Relaxed structures: Pm-3m NbIr3(100) on P63/m Si3N4(10-10)

6 cells of NbIr3(100) on 4 of Si3N4(10-10), with [010] along [1-210]; the film is strained by −0.4% and −2.3% in the plane and +1.1% along its normal. The learned potential PET-MAD placed the film on the substrate, for up to three pairs of terminations. DFT then relaxed up to 6 Å on each side of the interface, with the rest of the substrate held and the rest of the film rigid, and the same atoms of each slab alone.

The interface (54 Ir, 96 N, 18 Nb and 72 Si atoms), relaxed in r2SCAN+rVV10:
240
Lattice="0 7.5971 0 -11.6109 0 0 0 0 43.2" pbc="T T F"
N -9.431 3.792 6.785
N -6.529 3.792 6.785
N -3.626 3.792 6.785
N -0.723 3.792 6.785
N -9.435 6.566 6.903
N -6.533 6.566 6.903
N -3.63 6.566 6.903
N -0.727 6.566 6.903
Si -10.887 7.366 6.965
Si -7.984 7.366 6.965
Si -5.082 7.366 6.965
Si -2.179 7.366 6.965
N -10.886 1.39 7.087
N -7.983 1.39 7.087
N -5.08 1.39 7.087
N -2.178 1.39 7.087
Si -9.434 2.332 7.491
Si -6.531 2.332 7.491
Si -3.629 2.332 7.491
Si -0.726 2.332 7.491
Si -9.433 5.009 7.859
Si -6.53 5.009 7.859
Si -3.628 5.009 7.859
Si -0.725 5.009 7.859
N -10.885 5.274 8.814
N -7.982 5.274 8.814
N -5.079 5.274 8.814
N -2.177 5.274 8.814
N -9.434 2.349 9.248
N -6.531 2.349 9.248
N -3.628 2.349 9.248
N -0.725 2.349 9.248
Si -10.885 2.409 10.19
Si -7.982 2.409 10.19
Si -5.079 2.409 10.19
Si -2.177 2.409 10.19
Si -10.887 5.399 10.55
Si -7.984 5.399 10.55
Si -5.081 5.399 10.55
Si -2.179 5.399 10.55
N -9.436 6.233 10.993
N -6.533 6.233 10.993
N -3.63 6.233 10.993
N -0.728 6.233 10.993
N -10.886 1.015 11.209
N -7.983 1.015 11.209
N -5.08 1.015 11.209
N -2.177 1.015 11.209
N -10.886 3.803 11.215
N -7.983 3.803 11.215
N -5.08 3.803 11.215
N -2.177 3.803 11.215
Si -9.434 0.215 11.701
Si -6.531 0.215 11.701
Si -3.628 0.215 11.701
Si -0.726 0.215 11.701
Si -10.885 3.583 12.937
Si -7.982 3.583 12.937
Si -5.08 3.583 12.937
Si -2.177 3.583 12.937
N -9.434 0 13.416
N -6.531 0 13.416
N -3.628 0 13.416
N -0.726 0 13.416
N -9.434 2.776 13.437
N -6.531 2.776 13.437
N -3.628 2.776 13.437
N -0.726 2.776 13.437
N -10.885 5.169 13.637
N -7.982 5.169 13.637
N -5.08 5.169 13.637
N -2.177 5.169 13.637
Si -9.434 6.005 14.087
Si -6.531 6.005 14.087
Si -3.628 6.005 14.087
Si -0.726 6.005 14.087
Si -9.434 1.377 14.46
Si -6.531 1.377 14.46
Si -3.628 1.377 14.46
Si -0.726 1.377 14.46
N -10.885 1.406 15.408
N -7.982 1.406 15.408
N -5.08 1.406 15.408
N -2.177 1.406 15.408
N -9.434 6.191 15.81
N -6.531 6.191 15.81
N -3.628 6.191 15.81
N -0.726 6.191 15.81
Si -10.885 6.22 16.759
Si -7.982 6.22 16.759
Si -5.08 6.22 16.759
Si -2.177 6.22 16.759
Si -10.885 1.592 17.131
Si -7.982 1.592 17.131
Si -5.08 1.592 17.131
Si -2.177 1.592 17.131
N -9.434 2.428 17.581
N -6.531 2.428 17.581
N -3.628 2.428 17.581
N -0.726 2.428 17.581
N -10.885 0 17.802
N -7.982 0 17.802
N -5.08 0 17.802
N -2.177 0 17.802
N -10.885 4.821 17.782
N -7.982 4.821 17.782
N -5.08 4.821 17.782
N -2.177 4.821 17.782
Si -9.434 4.014 18.281
Si -6.531 4.014 18.281
Si -3.628 4.014 18.281
Si -0.726 4.014 18.281
Si -10.885 7.382 19.517
Si -7.982 7.382 19.517
Si -5.08 7.382 19.517
Si -2.177 7.382 19.517
N -9.453 3.761 19.983
N -6.512 3.761 19.983
N -3.618 3.808 19.99
N -0.736 3.808 19.99
N -9.444 6.567 19.981
N -6.52 6.567 19.981
N -3.624 6.57 20.033
N -0.73 6.57 20.033
N -10.881 1.358 20.246
N -5.084 1.358 20.246
N -2.177 1.374 20.241
N -7.982 1.349 20.26
Si -9.432 2.189 20.718
Si -6.533 2.189 20.719
Si -3.638 2.221 20.671
Si -0.716 2.221 20.67
Si -9.464 5.16 20.97
Si -6.5 5.16 20.97
Si -3.613 5.165 21.064
Si -0.741 5.165 21.064
N -7.982 5.198 21.815
N -10.883 5.173 21.979
N -5.082 5.173 21.979
N -2.177 5.19 22.066
N -3.659 2.513 22.375
N -0.694 2.513 22.375
N -9.428 2.396 22.451
N -6.537 2.396 22.451
Si -2.177 2.329 23.26
Si -10.901 2.496 23.399
Si -5.064 2.496 23.398
Si -7.983 2.626 23.433
Si -7.982 5.551 23.452
N -2.177 0.677 23.699
Si -10.784 5.287 23.707
Si -5.18 5.287 23.707
Si -2.177 5.1 23.818
N -9.42 6.38 23.881
N -6.544 6.38 23.881
N -7.982 4.103 24.323
N -3.679 5.957 24.322
N -0.675 5.957 24.322
N -11.056 1.041 24.381
N -4.909 1.042 24.381
N -7.982 1.208 24.52
N -2.177 3.527 24.505
N -10.705 3.78 24.511
N -5.259 3.78 24.511
Si -3.455 0.061 24.683
Si -0.898 0.061 24.683
Si -9.518 0.233 24.817
Si -6.447 0.233 24.817
Nb -7.983 5.062 26.238
Ir -2.177 3.504 26.6
Ir -10.014 3.616 26.624
Ir -5.951 3.615 26.625
Nb -4.327 1.587 26.72
Nb -0.027 1.587 26.72
Nb -4.027 5.512 26.682
Nb -0.327 5.513 26.682
Ir -2.177 7.496 26.742
Nb -7.982 1.621 26.785
Ir -9.824 7.265 26.964
Ir -6.141 7.265 26.964
Ir -7.982 3.608 28.571
Ir -4.097 3.557 28.62
Ir -0.257 3.557 28.619
Ir -2.177 5.457 28.597
Ir -9.914 1.679 28.684
Ir -6.051 1.679 28.684
Ir -2.177 1.698 28.67
Ir -9.941 5.412 28.724
Ir -6.023 5.412 28.724
Ir -4.092 7.36 28.671
Ir -0.262 7.36 28.672
Ir -7.982 7.364 28.817
Ir -9.919 3.528 30.641
Ir -6.046 3.528 30.641
Ir -2.177 3.565 30.632
Ir -2.177 7.338 30.637
Nb -7.982 1.634 30.691
Nb -4.085 1.655 30.686
Nb -0.269 1.655 30.686
Nb -7.982 5.433 30.691
Nb -4.134 5.44 30.674
Nb -0.22 5.44 30.674
Ir -9.938 7.345 30.677
Ir -6.027 7.345 30.677
Ir -9.918 1.646 32.609
Ir -6.048 1.646 32.609
Ir -2.177 1.646 32.609
Ir -7.983 3.545 32.604
Ir -4.112 3.545 32.604
Ir -0.242 3.545 32.604
Ir -9.918 5.445 32.609
Ir -6.048 5.445 32.609
Ir -2.177 5.445 32.609
Ir -7.983 7.343 32.604
Ir -4.112 7.343 32.604
Ir -0.242 7.343 32.604
Nb -7.98 1.647 34.648
Nb -4.11 1.647 34.648
Nb -0.24 1.647 34.648
Ir -9.918 3.545 34.597
Ir -6.047 3.545 34.597
Ir -2.177 3.545 34.597
Nb -7.98 5.446 34.648
Nb -4.11 5.446 34.648
Nb -0.24 5.446 34.648
Ir -9.918 7.343 34.597
Ir -6.047 7.343 34.597
Ir -2.177 7.343 34.597
Ir -7.979 3.547 36.447
Ir -4.109 3.547 36.447
Ir -0.239 3.547 36.447
Ir -7.979 7.345 36.447
Ir -4.109 7.345 36.447
Ir -0.239 7.345 36.447
Ir -9.914 1.645 36.454
Ir -6.043 1.645 36.454
Ir -2.173 1.645 36.454
Ir -9.914 5.443 36.454
Ir -6.043 5.443 36.454
Ir -2.173 5.443 36.454

The strained slab of Pm-3m NbIr3(100) alone (54 Ir and 18 Nb atoms), relaxed in r2SCAN+rVV10:
72
Lattice="0 7.5971 0 -11.6109 0 0 0 0 23.04" pbc="T T F"
Nb -7.983 1.616 6.625
Nb -4.112 1.616 6.625
Nb -0.242 1.616 6.625
Nb -7.983 5.415 6.625
Nb -4.113 5.415 6.625
Nb -0.242 5.415 6.625
Ir -9.918 3.515 6.728
Ir -6.048 3.515 6.728
Ir -2.177 3.515 6.728
Ir -9.918 7.314 6.728
Ir -6.048 7.314 6.728
Ir -2.177 7.314 6.728
Ir -9.918 1.616 8.585
Ir -6.048 1.616 8.585
Ir -2.177 1.616 8.585
Ir -7.983 3.515 8.62
Ir -4.112 3.515 8.62
Ir -0.242 3.515 8.62
Ir -9.918 5.415 8.585
Ir -6.048 5.415 8.585
Ir -2.177 5.415 8.585
Ir -7.983 7.314 8.62
Ir -4.113 7.314 8.62
Ir -0.242 7.314 8.62
Nb -7.983 1.616 10.593
Nb -4.112 1.616 10.593
Nb -0.242 1.616 10.593
Ir -9.918 3.515 10.578
Ir -6.048 3.515 10.578
Ir -2.177 3.515 10.578
Nb -7.983 5.415 10.593
Nb -4.112 5.415 10.593
Nb -0.242 5.415 10.593
Ir -9.918 7.314 10.578
Ir -6.048 7.314 10.578
Ir -2.177 7.314 10.578
Ir -9.918 1.616 12.527
Ir -6.048 1.616 12.527
Ir -2.178 1.616 12.527
Ir -7.983 3.515 12.522
Ir -4.113 3.515 12.522
Ir -0.242 3.515 12.522
Ir -9.918 5.415 12.527
Ir -6.048 5.415 12.527
Ir -2.178 5.415 12.527
Ir -7.983 7.314 12.522
Ir -4.113 7.314 12.522
Ir -0.242 7.314 12.522
Ir -9.918 3.515 14.515
Ir -6.048 3.515 14.515
Ir -2.178 3.515 14.515
Ir -9.918 7.313 14.515
Ir -6.048 7.313 14.515
Ir -2.178 7.313 14.515
Nb -7.981 1.617 14.565
Nb -4.111 1.617 14.565
Nb -0.24 1.617 14.565
Nb -7.981 5.416 14.565
Nb -4.111 5.416 14.565
Nb -0.24 5.416 14.565
Ir -9.914 1.615 16.372
Ir -6.044 1.615 16.372
Ir -2.174 1.615 16.372
Ir -7.98 3.517 16.365
Ir -4.109 3.517 16.365
Ir -0.239 3.517 16.365
Ir -9.914 5.413 16.372
Ir -6.044 5.413 16.372
Ir -2.174 5.413 16.372
Ir -7.98 7.316 16.365
Ir -4.109 7.316 16.365
Ir -0.239 7.316 16.365

The interface (54 Ir, 96 N, 18 Nb and 72 Si atoms), relaxed in r2SCAN+rVV10:
240
Lattice="0 7.5971 0 -11.6109 0 0 0 0 43.2" pbc="T T F"
N -9.431 3.792 6.812
N -6.529 3.792 6.812
N -3.626 3.792 6.812
N -0.723 3.792 6.812
N -9.435 6.566 6.93
N -6.533 6.566 6.93
N -3.63 6.566 6.93
N -0.727 6.566 6.93
Si -10.887 7.366 6.992
Si -7.984 7.366 6.992
Si -5.082 7.366 6.992
Si -2.179 7.366 6.992
N -10.886 1.39 7.114
N -7.983 1.39 7.114
N -5.08 1.39 7.114
N -2.178 1.39 7.114
Si -9.434 2.332 7.518
Si -6.531 2.332 7.518
Si -3.629 2.332 7.518
Si -0.726 2.332 7.518
Si -9.433 5.009 7.886
Si -6.53 5.009 7.886
Si -3.628 5.009 7.886
Si -0.725 5.009 7.886
N -10.885 5.274 8.841
N -7.982 5.274 8.841
N -5.079 5.274 8.841
N -2.177 5.274 8.841
N -9.434 2.349 9.275
N -6.531 2.349 9.275
N -3.628 2.349 9.275
N -0.725 2.349 9.275
Si -10.885 2.409 10.217
Si -7.982 2.409 10.217
Si -5.079 2.409 10.217
Si -2.177 2.409 10.217
Si -10.887 5.399 10.578
Si -7.984 5.399 10.578
Si -5.081 5.399 10.578
Si -2.179 5.399 10.578
N -9.436 6.233 11.02
N -6.533 6.233 11.02
N -3.63 6.233 11.02
N -0.728 6.233 11.02
N -10.886 1.015 11.236
N -7.983 1.015 11.236
N -5.08 1.015 11.236
N -2.177 1.015 11.236
N -10.886 3.803 11.242
N -7.983 3.803 11.242
N -5.08 3.803 11.242
N -2.177 3.803 11.242
Si -9.434 0.215 11.729
Si -6.531 0.215 11.729
Si -3.628 0.215 11.729
Si -0.726 0.215 11.729
Si -10.885 3.583 12.964
Si -7.982 3.583 12.964
Si -5.08 3.583 12.964
Si -2.177 3.583 12.964
N -9.434 0 13.443
N -6.531 0 13.443
N -3.628 0 13.443
N -0.726 0 13.443
N -9.434 2.776 13.464
N -6.531 2.776 13.464
N -3.628 2.776 13.464
N -0.726 2.776 13.464
N -10.885 5.169 13.665
N -7.982 5.169 13.665
N -5.08 5.169 13.665
N -2.177 5.169 13.665
Si -9.434 6.005 14.114
Si -6.531 6.005 14.114
Si -3.628 6.005 14.114
Si -0.726 6.005 14.114
Si -9.434 1.377 14.487
Si -6.531 1.377 14.487
Si -3.628 1.377 14.487
Si -0.726 1.377 14.487
N -10.885 1.406 15.435
N -7.982 1.406 15.435
N -5.08 1.406 15.435
N -2.177 1.406 15.435
N -9.434 6.191 15.837
N -6.531 6.191 15.837
N -3.628 6.191 15.837
N -0.726 6.191 15.837
Si -10.885 6.22 16.786
Si -7.982 6.22 16.786
Si -5.08 6.22 16.786
Si -2.177 6.22 16.786
Si -10.885 1.592 17.158
Si -7.982 1.592 17.158
Si -5.08 1.592 17.158
Si -2.177 1.592 17.158
N -9.434 2.428 17.608
N -6.531 2.428 17.608
N -3.628 2.428 17.608
N -0.726 2.428 17.608
N -10.885 0 17.829
N -7.982 0 17.829
N -5.08 0 17.829
N -2.177 0 17.829
N -10.885 4.821 17.809
N -7.982 4.821 17.809
N -5.08 4.821 17.809
N -2.177 4.821 17.809
Si -9.434 4.014 18.308
Si -6.531 4.014 18.308
Si -3.628 4.014 18.308
Si -0.726 4.014 18.308
Si -10.885 7.382 19.544
Si -7.982 7.382 19.544
Si -5.08 7.382 19.544
Si -2.177 7.382 19.544
N -9.434 3.822 20.019
N -6.553 3.806 20.012
N -3.628 3.783 20.009
N -0.704 3.805 20.012
N -3.628 6.575 20.043
N -9.434 6.574 20.061
N -6.536 6.575 20.052
N -0.721 6.575 20.052
N -10.884 1.376 20.245
N -7.984 1.376 20.245
N -5.086 1.373 20.222
N -2.171 1.373 20.222
Si -9.434 2.229 20.685
Si -6.529 2.217 20.681
Si -3.628 2.19 20.678
Si -0.727 2.217 20.681
Si -3.628 5.16 21.041
Si -9.434 5.176 21.106
Si -6.555 5.169 21.075
Si -0.702 5.169 21.074
N -5.089 5.156 21.974
N -2.168 5.156 21.974
N -10.878 5.208 22.08
N -7.99 5.208 22.08
N -3.629 2.321 22.394
N -9.434 2.53 22.382
N -6.508 2.465 22.391
N -0.748 2.465 22.392
Si -10.886 2.384 23.322
Si -7.981 2.384 23.322
Si -5.073 2.45 23.351
Si -2.184 2.45 23.351
Si -5.037 5.277 23.693
Si -2.22 5.277 23.693
Si -10.908 5.196 23.836
Si -7.96 5.196 23.836
N -10.857 0.782 23.925
N -8.01 0.782 23.925
N -3.628 6.218 23.952
N -6.482 6.058 24.222
N -0.775 6.058 24.221
N -5.128 0.973 24.294
N -2.128 0.973 24.294
N -4.93 3.754 24.445
N -2.327 3.754 24.445
N -9.434 6.009 24.44
N -10.967 3.623 24.515
N -7.901 3.623 24.515
Si -6.617 0.125 24.701
Si -3.628 0.144 24.688
Si -0.639 0.125 24.701
Si -9.434 0.198 24.795
Ir -3.629 3.582 26.105
Ir -11.305 3.558 26.576
Ir -7.564 3.559 26.577
Ir -9.435 1.609 26.735
Ir -5.521 1.673 26.676
Ir -1.737 1.673 26.676
Ir -9.435 5.534 26.692
Ir -5.582 5.489 26.699
Ir -1.676 5.489 26.699
Ir -11.384 7.395 26.825
Ir -7.485 7.395 26.824
Ir -3.629 7.378 26.904
Nb -3.629 5.324 28.437
Nb -11.38 1.706 28.512
Nb -7.489 1.706 28.512
Nb -3.629 1.764 28.521
Nb -11.376 5.432 28.514
Nb -7.493 5.432 28.514
Ir -9.434 3.629 28.57
Ir -5.621 3.56 28.563
Ir -1.637 3.56 28.563
Ir -5.566 7.367 28.639
Ir -1.692 7.367 28.639
Ir -9.435 7.355 28.659
Ir -3.629 7.368 30.547
Ir -9.435 1.673 30.561
Ir -5.565 1.677 30.566
Ir -1.694 1.677 30.566
Ir -11.367 3.574 30.574
Ir -7.503 3.574 30.574
Ir -3.629 3.577 30.553
Ir -9.435 5.471 30.589
Ir -5.561 5.465 30.562
Ir -1.698 5.465 30.562
Ir -11.377 7.372 30.595
Ir -7.493 7.372 30.595
Nb -11.369 1.673 32.483
Nb -7.498 1.673 32.483
Nb -3.628 1.673 32.483
Ir -9.436 3.571 32.525
Ir -5.566 3.571 32.525
Ir -1.696 3.571 32.525
Nb -11.369 5.471 32.483
Nb -7.498 5.471 32.483
Nb -3.628 5.471 32.483
Ir -9.436 7.369 32.525
Ir -5.566 7.369 32.525
Ir -1.696 7.369 32.525
Ir -9.434 1.671 34.501
Ir -5.564 1.671 34.501
Ir -1.693 1.671 34.501
Ir -11.368 3.568 34.498
Ir -7.498 3.568 34.498
Ir -3.628 3.568 34.498
Ir -9.434 5.469 34.501
Ir -5.564 5.469 34.501
Ir -1.693 5.469 34.501
Ir -11.368 7.366 34.498
Ir -7.498 7.366 34.498
Ir -3.628 7.366 34.498
Nb -11.365 1.672 36.435
Nb -7.495 1.672 36.435
Nb -3.625 1.672 36.435
Ir -9.431 3.567 36.395
Ir -5.561 3.567 36.395
Ir -1.69 3.567 36.395
Nb -11.365 5.47 36.435
Nb -7.495 5.47 36.435
Nb -3.625 5.47 36.435
Ir -9.431 7.365 36.395
Ir -5.561 7.365 36.395
Ir -1.69 7.365 36.395

The strained slab of Pm-3m NbIr3(100) alone (54 Ir and 18 Nb atoms), relaxed in r2SCAN+rVV10:
72
Lattice="0 7.5971 0 -11.6109 0 0 0 0 23.04" pbc="T T F"
Ir -9.437 1.673 6.656
Ir -5.566 1.673 6.656
Ir -1.696 1.673 6.656
Ir -11.372 3.573 6.658
Ir -7.502 3.573 6.658
Ir -3.631 3.573 6.658
Ir -9.437 5.471 6.656
Ir -5.567 5.471 6.656
Ir -1.696 5.471 6.656
Ir -11.372 7.371 6.658
Ir -7.502 7.371 6.658
Ir -3.631 7.371 6.658
Nb -11.372 1.673 8.436
Nb -7.502 1.673 8.436
Nb -3.631 1.673 8.436
Nb -11.372 5.472 8.436
Nb -7.502 5.472 8.436
Nb -3.631 5.472 8.436
Ir -9.437 3.573 8.559
Ir -5.567 3.573 8.559
Ir -1.696 3.573 8.559
Ir -9.437 7.371 8.559
Ir -5.566 7.371 8.559
Ir -1.696 7.371 8.559
Ir -9.437 1.673 10.51
Ir -5.567 1.673 10.51
Ir -1.696 1.673 10.51
Ir -11.372 3.572 10.506
Ir -7.502 3.572 10.506
Ir -3.632 3.573 10.506
Ir -9.437 5.472 10.51
Ir -5.567 5.472 10.51
Ir -1.696 5.472 10.51
Ir -11.372 7.371 10.506
Ir -7.502 7.371 10.506
Ir -3.632 7.371 10.506
Nb -11.371 1.674 12.423
Nb -7.501 1.674 12.423
Nb -3.63 1.674 12.423
Nb -11.371 5.473 12.423
Nb -7.501 5.473 12.423
Nb -3.63 5.473 12.423
Ir -9.438 3.572 12.465
Ir -5.568 3.572 12.465
Ir -1.698 3.572 12.465
Ir -9.438 7.371 12.465
Ir -5.568 7.371 12.465
Ir -1.698 7.371 12.465
Ir -9.436 1.672 14.441
Ir -5.566 1.672 14.441
Ir -1.696 1.672 14.441
Ir -11.371 3.569 14.438
Ir -7.5 3.569 14.438
Ir -3.63 3.569 14.438
Ir -9.436 5.471 14.441
Ir -5.566 5.471 14.441
Ir -1.696 5.471 14.441
Ir -11.371 7.368 14.438
Ir -7.5 7.368 14.438
Ir -3.63 7.368 14.438
Ir -9.433 3.568 16.335
Ir -5.563 3.568 16.335
Ir -1.693 3.568 16.335
Ir -9.433 7.367 16.335
Ir -5.563 7.367 16.335
Ir -1.693 7.367 16.335
Nb -11.367 1.673 16.375
Nb -7.497 1.673 16.375
Nb -3.627 1.673 16.375
Nb -11.367 5.472 16.375
Nb -7.497 5.472 16.375
Nb -3.627 5.472 16.375
